Relaxed point defects in NbP (I41md)

Each is one defect in a periodic cell, named by the atoms that it adds and removes. Nearby atoms may have rearranged, and its site needn't be the most stable one. Unless it was free, the lattice is the bulk crystal's, which may come from another functional.

One interstitial H atom (HNb8P8), relaxed in r2SCAN with the lattice free:
17
Lattice="-1.6763 1.671 5.7477 3.3518 -10.0213 -11.4969 13.4055 -13.3626 -22.9936" pbc="T T T"
P 13.395 -18.41 -26.924
H 13.401 -16.716 -24.972
Nb 13.402 -16.72 -23.065
P 11.727 -13.358 -21.172
Nb 10.044 -15.049 -20.2
P 10.022 -13.361 -18.259
Nb 11.726 -11.709 -17.323
P 6.692 -11.702 -15.395
Nb 8.376 -10.038 -14.441
P 5.043 -11.691 -12.513
P 8.346 -8.385 -12.512
Nb 6.691 -10.039 -11.559
P 5.024 -6.704 -9.65
Nb 3.342 -8.363 -8.698
P 3.368 -6.715 -6.763
Nb 5.015 -5.028 -5.825
Nb 1.674 -3.361 -2.96

One interstitial C atom (CNb32P32), relaxed in r2SCAN with the lattice free:
65
Lattice="6.7583 6.6766 0 6.7583 -6.6766 0 0 0 -11.3979" pbc="T T T"
P 5.071 -3.38 -9.522
P 8.38 -3.397 -9.54
P 11.829 -0.065 -9.465
P 5.071 0.047 -9.522
P 1.761 0.063 -9.54
P 8.38 0.063 -9.54
P 8.519 3.28 -9.54
P 5.071 3.408 -9.465
Nb 6.761 -5.044 -8.56
Nb 3.436 -1.667 -8.58
Nb 6.705 -1.667 -8.58
Nb 10.138 1.633 -8.56
Nb 3.38 1.71 -8.56
Nb 6.761 1.71 -8.56
Nb 9.835 -1.667 -8.542
Nb 7.064 5.01 -8.542
C 5.071 5.01 -8.391
P 3.4 -3.346 -6.664
P 6.741 -3.346 -6.664
P 3.4 0.012 -6.664
P 6.741 0.012 -6.664
P 10.072 -3.366 -6.629
P 0.069 0.032 -6.629
P 10.072 0.032 -6.629
P 6.827 3.311 -6.629
Nb 5.071 5.01 -5.839
Nb 1.723 -1.667 -5.717
Nb 5.071 -1.667 -5.721
Nb 8.418 -1.667 -5.717
Nb 11.829 1.647 -5.722
Nb 1.691 1.671 -5.69
Nb 5.071 1.695 -5.722
Nb 8.45 1.671 -5.69
P 6.754 -5.004 -3.804
P 3.391 -1.667 -3.808
P 6.75 -1.667 -3.808
P 10.147 -1.667 -3.85
P 3.387 1.67 -3.804
P 6.754 1.67 -3.804
P 10.145 1.673 -3.804
P 6.753 5.01 -3.85
Nb 5.071 -3.343 -2.871
Nb 8.449 -3.333 -2.879
Nb 1.692 -0.001 -2.879
Nb 5.071 0.009 -2.871
Nb 8.449 -0.001 -2.879
Nb 11.829 -0.007 -2.891
Nb 8.451 3.344 -2.879
Nb 5.071 3.35 -2.891
P 1.707 -1.667 -0.968
P 5.071 -1.667 -0.969
P 8.434 -1.667 -0.968
P 11.829 1.638 -0.957
P 1.691 1.671 -0.969
P 5.071 1.705 -0.957
P 8.45 1.671 -0.969
P 5.071 5.01 -0.975
Nb 3.4 -3.352 -0.039
Nb 6.741 -3.352 -0.039
Nb 10.129 -3.315 -0.006
Nb 3.4 0.018 -0.039
Nb 6.741 0.018 -0.039
Nb 10.129 -0.019 -0.006
Nb 6.77 3.362 -0.006
Nb 6.77 6.658 -0.006

One interstitial F atom (FNb32P32), relaxed in r2SCAN with the lattice free:
65
Lattice="6.6723 6.6986 0 6.6723 -6.6986 0 0 0 -11.5443" pbc="T T T"
F 6.675 5.031 -10.502
P 5.003 -3.33 -9.619
P 8.347 -3.33 -9.619
P 5.003 -0.005 -9.619
P 8.347 -0.005 -9.619
P 1.707 0.091 -9.569
P 11.643 0.091 -9.569
P 4.97 3.273 -9.569
P 8.379 3.273 -9.569
Nb 3.317 -1.667 -8.655
Nb 6.675 -1.667 -8.661
Nb 10.033 -1.667 -8.655
Nb 6.675 -5.012 -8.647
Nb 3.339 1.682 -8.629
Nb 6.675 1.677 -8.647
Nb 10.011 1.682 -8.629
Nb 6.675 5.031 -8.456
P 6.675 -6.666 -6.681
P 3.342 -3.338 -6.72
P 6.675 -3.335 -6.728
P 10.007 -3.338 -6.72
P 3.342 0.003 -6.72
P 6.675 0 -6.728
P 10.007 0.003 -6.72
P 6.675 3.331 -6.681
Nb 5.001 -5.005 -5.765
Nb 8.348 -5.005 -5.765
Nb 1.677 -1.667 -5.764
Nb 5.006 -1.667 -5.769
Nb 8.344 -1.667 -5.769
Nb 11.672 -1.667 -5.764
Nb 5.001 1.67 -5.765
Nb 8.348 1.67 -5.765
P 6.675 -4.99 -3.852
P 3.34 -1.667 -3.854
P 10.01 -1.667 -3.854
P 3.339 1.682 -3.854
P 6.675 1.655 -3.852
P 10.011 1.682 -3.854
P 6.675 5.031 -3.861
P 6.675 -1.667 -3.848
Nb 5 -3.331 -2.895
Nb 8.349 -3.331 -2.895
Nb 1.67 0.028 -2.914
Nb 5 -0.004 -2.895
Nb 8.349 -0.004 -2.895
Nb 11.679 0.028 -2.914
Nb 5.007 3.336 -2.914
Nb 8.343 3.336 -2.914
P 1.709 -1.667 -1.067
P 11.641 -1.667 -1.067
P 4.983 -4.999 -0.985
P 5.009 -1.667 -0.957
P 8.341 -1.667 -0.957
P 1.695 1.699 -0.985
P 4.983 1.664 -0.985
P 8.367 1.664 -0.985
Nb 6.675 -6.622 -0.103
Nb 6.675 3.287 -0.103
Nb 6.675 -3.35 -0.007
Nb 3.318 -3.33 0
Nb 3.318 -0.005 0
Nb 6.675 0.015 -0.007
Nb 10.032 -0.005 0
Nb 3.359 3.369 0

One interstitial He atom (HeNb32P32), relaxed in r2SCAN with the lattice free:
65
Lattice="6.699 6.6678 0 6.699 -6.6678 0 0 0 -11.4921" pbc="T T T"
P 8.357 -3.353 -9.614
P 5.024 -3.339 -9.594
P 1.692 0.019 -9.614
P 5.024 0.005 -9.594
P 8.357 0.019 -9.614
P 11.723 0.007 -9.646
P 5.024 3.327 -9.646
P 8.391 3.315 -9.614
Nb 9.96 -1.667 -8.689
Nb 6.787 5.001 -8.689
Nb 6.691 -5.02 -8.636
Nb 3.35 -1.667 -8.646
Nb 6.698 -1.667 -8.646
Nb 10.056 1.648 -8.636
Nb 3.357 1.686 -8.636
Nb 6.691 1.686 -8.636
He 5.024 5.001 -7.645
P 3.357 -3.339 -6.722
P 6.691 -3.339 -6.722
P 10.005 -3.343 -6.687
P 0.043 0.009 -6.687
P 3.357 0.005 -6.722
P 6.691 0.005 -6.722
P 10.005 0.009 -6.687
P 6.742 3.325 -6.687
Nb 1.687 -1.667 -5.754
Nb 5.024 -1.667 -5.77
Nb 8.362 -1.667 -5.754
Nb 1.675 1.667 -5.752
Nb 5.024 1.675 -5.762
Nb 8.374 1.667 -5.752
Nb 11.723 1.659 -5.762
Nb 5.024 5.001 -5.653
P 6.697 -4.999 -3.845
P 3.357 -1.667 -3.846
P 6.692 -1.667 -3.846
P 10.028 -1.667 -3.82
P 3.352 1.666 -3.845
P 6.697 1.666 -3.845
P 10.051 1.668 -3.845
P 6.72 5.001 -3.82
Nb 5.024 -3.335 -2.895
Nb 8.367 -3.337 -2.895
Nb 1.681 0.003 -2.895
Nb 5.024 0.001 -2.895
Nb 8.367 0.003 -2.895
Nb 11.723 -0.003 -2.9
Nb 5.024 3.337 -2.9
Nb 8.38 3.331 -2.895
P 1.692 -1.667 -0.98
P 5.024 -1.667 -0.978
P 8.357 -1.667 -0.98
P 1.675 1.667 -0.982
P 5.024 1.672 -0.982
P 8.374 1.667 -0.982
P 11.723 1.662 -0.982
P 5.024 5.001 -0.986
Nb 3.357 -3.339 -0.028
Nb 6.691 -3.339 -0.028
Nb 10.038 -3.331 -0.035
Nb 0.011 -0.002 -0.035
Nb 3.357 0.005 -0.028
Nb 6.691 0.005 -0.028
Nb 10.038 -0.002 -0.035
Nb 6.71 3.336 -0.035

One interstitial S atom (Nb32P32S), relaxed in r2SCAN with the lattice free:
65
Lattice="6.7252 6.6623 0 6.7252 -6.6623 0 0 0 -11.5319" pbc="T T T"
Nb 6.732 -3.351 -11.525
Nb 10.084 -3.316 -11.525
Nb 6.732 3.347 -11.525
Nb 10.084 3.312 -11.525
P 11.771 -0.002 -9.951
P 5.046 -3.327 -9.611
P 8.408 -3.333 -9.611
P 1.706 -0.002 -9.646
P 5.046 -0.002 -9.598
P 8.385 -0.002 -9.646
P 5.046 3.323 -9.611
P 8.408 3.329 -9.611
Nb 6.735 -5.055 -8.667
Nb 10.082 -1.611 -8.667
Nb 10.082 1.607 -8.667
Nb 6.735 5.051 -8.667
Nb 3.366 -1.679 -8.649
Nb 6.726 -1.679 -8.649
Nb 3.366 1.675 -8.649
Nb 6.726 1.675 -8.649
S 11.771 -0.002 -7.651
P 6.705 -3.359 -6.729
P 3.405 -0.002 -6.711
P 6.686 -0.002 -6.711
P 10.112 3.303 -6.729
P 3.386 3.355 -6.729
P 6.705 3.355 -6.729
P 0.384 -0.002 -6.601
P 9.707 -0.002 -6.601
Nb 5.046 -1.689 -5.755
Nb 11.771 -1.578 -5.79
Nb 11.771 1.574 -5.79
Nb 5.046 1.685 -5.755
Nb 1.762 -1.732 -5.716
Nb 8.33 -1.732 -5.716
Nb 1.762 1.728 -5.716
Nb 8.33 1.728 -5.716
P 6.738 -4.99 -3.84
P 3.394 -1.67 -3.806
P 6.697 -1.67 -3.806
P 10.078 -1.677 -3.84
P 3.394 1.666 -3.806
P 6.697 1.666 -3.806
P 10.078 1.673 -3.84
P 6.738 4.986 -3.84
Nb 5.046 -3.334 -2.868
Nb 8.408 -3.333 -2.881
Nb 1.688 -0.002 -2.892
Nb 5.046 -0.002 -2.856
Nb 8.404 -0.002 -2.892
Nb 11.771 -0.002 -2.929
Nb 5.046 3.33 -2.868
Nb 8.408 3.329 -2.881
P 1.72 -1.677 -0.971
P 8.371 -1.677 -0.971
P 1.72 1.673 -0.971
P 8.371 1.673 -0.971
P 11.771 1.66 -0.989
P 5.046 4.998 -0.989
P 5.046 -1.682 -0.94
P 5.046 1.678 -0.94
Nb 0.053 -0.002 -0.082
Nb 10.039 -0.002 -0.082
Nb 3.38 -0.002 -0.003
Nb 6.711 -0.002 -0.003

One interstitial O atom (Nb32OP32), relaxed in r2SCAN with the lattice free:
65
Lattice="6.6895 6.6751 0 6.6895 -6.6751 0 0 0 -11.5485" pbc="T T T"
P 11.718 0.076 -9.733
P 5.029 3.268 -9.733
P 5.029 -3.323 -9.615
P 8.367 -3.346 -9.634
P 1.691 0.016 -9.634
P 5.029 -0.008 -9.615
P 8.367 0.016 -9.634
P 8.38 3.329 -9.634
Nb 6.692 -5.015 -8.661
Nb 3.344 -1.665 -8.66
Nb 6.714 -1.665 -8.66
Nb 10.06 -1.665 -8.744
Nb 3.366 1.684 -8.661
Nb 6.692 1.684 -8.661
Nb 10.055 1.66 -8.661
Nb 6.687 5.01 -8.744
O 5.029 5.01 -7.603
P 9.963 -3.386 -6.694
P 3.365 -3.336 -6.731
P 6.692 -3.336 -6.731
P 3.365 0.005 -6.731
P 6.692 0.005 -6.731
P 0.094 0.055 -6.694
P 9.963 0.055 -6.694
P 6.784 3.289 -6.694
Nb 1.682 -1.665 -5.769
Nb 5.029 -1.665 -5.77
Nb 8.375 -1.665 -5.769
Nb 11.718 1.65 -5.771
Nb 5.029 1.695 -5.771
Nb 1.684 1.672 -5.74
Nb 8.373 1.672 -5.74
Nb 5.029 5.01 -5.641
P 6.694 -4.997 -3.831
P 3.36 -1.665 -3.842
P 6.697 -1.665 -3.842
P 10.032 -1.665 -3.809
P 3.363 1.667 -3.831
P 6.694 1.667 -3.831
P 10.053 1.678 -3.831
P 6.715 5.01 -3.809
Nb 5.029 -3.333 -2.878
Nb 8.367 -3.337 -2.878
Nb 1.691 0.006 -2.878
Nb 5.029 0.002 -2.878
Nb 8.367 0.006 -2.878
Nb 11.718 0.015 -2.872
Nb 5.029 3.329 -2.872
Nb 8.38 3.339 -2.878
P 5.029 -4.998 -0.964
P 1.707 -1.665 -0.964
P 5.029 -1.665 -0.956
P 8.35 -1.665 -0.964
P 1.684 1.672 -0.964
P 5.029 1.667 -0.964
P 8.373 1.672 -0.964
P 5.029 5.01 -0.972
Nb 3.362 -3.337 -0.002
Nb 6.695 -3.337 -0.002
Nb 10.028 -3.335 -0.025
Nb 0.029 0.004 -0.025
Nb 3.362 0.007 -0.002
Nb 6.695 0.007 -0.002
Nb 10.028 0.004 -0.025
Nb 6.719 3.34 -0.025
